Relaxed structures: P63/mmc Zr(10-10) on P63/mmc InSe(0001)

7 cells of Zr(10-10) on 8 of InSe(0001), with [1-211] along [5-4-10]; the film is strained by +0.4% and −3.9% in the plane and +1.7% along its normal. The learned potential PET-MAD placed the film on the substrate, for up to three pairs of terminations. DFT then relaxed up to 6 Å on each side of the interface, with the rest of the substrate held and the rest of the film rigid, and the same atoms of each slab alone.

The interface (In48Se48Zr70), relaxed in r2SCAN+rVV10:
166
Lattice="-2.0128 10.4589 0 -10.0641 -3.4863 0 0 0 50.4" pbc="T T F"
Se -10.058 -1.156 6.996
Se -6.032 -1.156 6.996
Se -8.045 2.33 6.996
Se -4.019 2.33 6.996
Se -10.058 5.816 6.996
Se -6.032 5.816 6.996
Se -2.006 5.816 6.996
Se -4.019 9.303 6.996
In -8.045 -2.317 8.265
In -10.058 1.17 8.265
In -6.033 1.17 8.265
In -2.007 1.17 8.265
In -8.045 4.656 8.265
In -4.02 4.656 8.265
In -6.033 8.142 8.265
In -2.007 8.142 8.265
In -8.051 -2.324 11.063
In -10.064 1.162 11.063
In -6.038 1.162 11.063
In -2.013 1.162 11.063
In -8.051 4.648 11.063
In -4.026 4.648 11.063
In -6.038 8.135 11.063
In -2.013 8.135 11.063
Se -10.064 -1.162 12.331
Se -6.038 -1.162 12.331
Se -8.051 2.324 12.331
Se -4.026 2.324 12.331
Se -10.064 5.811 12.331
Se -6.038 5.81 12.331
Se -2.013 5.81 12.331
Se -4.026 9.297 12.331
Se -8.051 -2.324 15.46
Se -10.064 1.162 15.46
Se -6.038 1.162 15.46
Se -2.013 1.162 15.46
Se -8.051 4.648 15.46
Se -4.026 4.648 15.46
Se -6.038 8.135 15.46
Se -2.013 8.135 15.46
In -10.064 -1.162 16.727
In -6.038 -1.162 16.727
In -8.051 2.324 16.727
In -4.026 2.324 16.727
In -10.064 5.811 16.727
In -6.038 5.81 16.727
In -2.013 5.81 16.727
In -4.026 9.297 16.727
In -10.064 -1.162 19.519
In -6.038 -1.162 19.519
In -8.051 2.324 19.519
In -4.026 2.324 19.519
In -10.064 5.811 19.519
In -6.038 5.81 19.519
In -2.013 5.81 19.519
In -4.026 9.297 19.519
Se -8.051 -2.324 20.786
Se -10.064 1.162 20.786
Se -6.038 1.162 20.786
Se -2.013 1.162 20.786
Se -8.051 4.648 20.786
Se -4.026 4.648 20.786
Se -6.038 8.135 20.786
Se -2.013 8.135 20.786
Se -10.064 -1.162 23.915
Se -6.038 -1.162 23.915
Se -8.051 2.324 23.915
Se -4.026 2.324 23.915
Se -10.064 5.811 23.915
Se -6.038 5.81 23.915
Se -2.013 5.81 23.915
Se -4.026 9.297 23.915
In -6.024 1.144 25.141
In -10.062 1.159 25.114
In -8.067 -2.321 25.204
In -2.005 1.145 25.166
In -8.08 4.658 25.234
In -4.03 4.66 25.175
In -6.058 8.121 25.277
In -2.009 8.124 25.256
In -2.631 4.501 27.632
In -0.995 1.048 27.802
In -6.684 1.566 27.778
In -9.762 0.861 27.869
In -8.098 -1.786 28.012
In -8.912 5.495 27.97
Se -6.184 4.34 28.091
In -1.529 7.478 28.084
In -6.605 7.6 28.137
Se -3.564 1.984 28.365
Se -4.271 8.862 29.11
Se -5.302 -0.408 29.988
Se -8.707 3.307 30.151
Zr -8.018 0.428 30.261
Se -3.666 5.035 30.265
Se -11.114 6.466 30.276
Zr -5.225 2.596 30.385
Zr -6.886 5.296 30.507
Zr -8.699 7.645 30.538
Zr -2.722 0.634 30.577
Zr -10.974 2.03 30.586
Se -10.48 -0.591 30.916
Zr -2.704 7.977 31.06
Zr -5.819 8.353 31.745
Zr -9.843 4.877 32.15
Zr -2.654 3.247 32.253
Zr -10.059 -2.774 32.382
Zr -5.876 0.189 32.478
Zr -7.675 2.586 32.502
Zr -4.372 5.913 32.617
Zr -9.632 0.449 33.487
Zr -7.504 6.099 33.541
Zr -1.544 6.515 33.793
Zr -3.594 9.009 33.937
Zr -7.573 -1.926 33.989
Zr -3.466 1.047 34.038
Zr -5.484 3.592 34.145
Zr -4.648 -1.584 34.951
Zr -10.695 5.85 34.995
Zr -6.723 0.9 35.137
Zr -0.557 1.389 35.123
Zr -8.694 3.416 35.063
Zr -2.563 3.908 35.094
Zr -4.651 6.379 35.277
Zr -8.668 -0.606 36.879
Zr -2.63 -0.108 36.879
Zr -10.681 1.884 36.879
Zr -4.642 2.382 36.879
Zr -6.655 4.873 36.879
Zr -8.668 7.363 36.879
Zr -2.63 7.861 36.879
Zr -9.678 -3.337 37.886
Zr -5.652 -0.349 37.886
Zr -7.665 2.141 37.886
Zr -1.627 2.639 37.886
Zr -9.678 4.631 37.886
Zr -3.639 5.13 37.886
Zr -5.652 7.62 37.886
Zr -7.659 -1.854 39.701
Zr -9.672 0.636 39.701
Zr -3.633 1.135 39.701
Zr -5.646 3.625 39.701
Zr -7.659 6.115 39.701
Zr -1.621 6.613 39.701
Zr -3.633 9.103 39.701
Zr -4.642 -1.599 40.71
Zr -6.655 0.891 40.71
Zr -0.616 1.389 40.71
Zr -8.667 3.381 40.71
Zr -2.629 3.879 40.71
Zr -10.68 5.871 40.71
Zr -4.642 6.369 40.71
Zr -8.657 -0.611 42.487
Zr -2.618 -0.113 42.487
Zr -10.67 1.879 42.487
Zr -4.631 2.377 42.487
Zr -6.644 4.867 42.487
Zr -8.657 7.357 42.487
Zr -2.619 7.856 42.487
Zr -9.667 -3.346 43.478
Zr -5.641 -0.358 43.478
Zr -7.654 2.133 43.478
Zr -1.616 2.631 43.478
Zr -9.667 4.623 43.478
Zr -3.628 5.121 43.478
Zr -5.641 7.611 43.478

The strained slab of P63/mmc Zr(10-10) alone (Zr70), relaxed in r2SCAN+rVV10:
70
Lattice="-2.0128 10.4589 0 -10.0641 -3.4863 0 0 0 25.6" pbc="T T F"
Zr -8.668 -0.533 6.684
Zr -2.63 -0.035 6.684
Zr -10.681 1.957 6.684
Zr -4.643 2.455 6.684
Zr -6.655 4.946 6.684
Zr -8.668 7.436 6.684
Zr -2.63 7.934 6.684
Zr -9.675 -3.27 7.639
Zr -5.649 -0.282 7.639
Zr -7.662 2.208 7.639
Zr -1.623 2.706 7.639
Zr -9.675 4.698 7.639
Zr -3.636 5.197 7.639
Zr -5.649 7.687 7.639
Zr -7.659 -1.78 9.445
Zr -9.672 0.71 9.445
Zr -3.633 1.208 9.445
Zr -5.646 3.699 9.445
Zr -7.659 6.189 9.445
Zr -1.621 6.687 9.445
Zr -3.633 9.177 9.445
Zr -4.641 -1.529 10.489
Zr -6.654 0.961 10.489
Zr -0.616 1.459 10.489
Zr -8.667 3.451 10.489
Zr -2.628 3.949 10.489
Zr -10.68 5.942 10.489
Zr -4.641 6.44 10.489
Zr -8.664 -0.537 12.297
Zr -2.626 -0.039 12.297
Zr -10.677 1.954 12.297
Zr -4.638 2.451 12.297
Zr -6.651 4.942 12.297
Zr -8.664 7.432 12.297
Zr -2.626 7.93 12.297
Zr -9.674 -3.268 13.303
Zr -5.648 -0.28 13.303
Zr -7.661 2.211 13.303
Zr -1.622 2.709 13.303
Zr -9.674 4.701 13.303
Zr -3.635 5.199 13.303
Zr -5.648 7.689 13.303
Zr -7.655 -1.784 15.119
Zr -9.668 0.706 15.119
Zr -3.629 1.204 15.119
Zr -5.642 3.694 15.119
Zr -7.655 6.184 15.119
Zr -1.617 6.682 15.119
Zr -3.629 9.173 15.119
Zr -4.638 -1.53 16.128
Zr -6.65 0.96 16.128
Zr -0.612 1.458 16.128
Zr -8.663 3.45 16.128
Zr -2.625 3.948 16.128
Zr -10.676 5.941 16.128
Zr -4.638 6.439 16.128
Zr -8.653 -0.542 17.905
Zr -2.614 -0.044 17.905
Zr -10.666 1.948 17.905
Zr -4.627 2.446 17.905
Zr -6.64 4.936 17.905
Zr -8.653 7.427 17.905
Zr -2.614 7.925 17.905
Zr -9.663 -3.277 18.895
Zr -5.637 -0.288 18.895
Zr -7.65 2.202 18.895
Zr -1.612 2.7 18.895
Zr -9.663 4.692 18.895
Zr -3.624 5.19 18.895
Zr -5.637 7.68 18.895
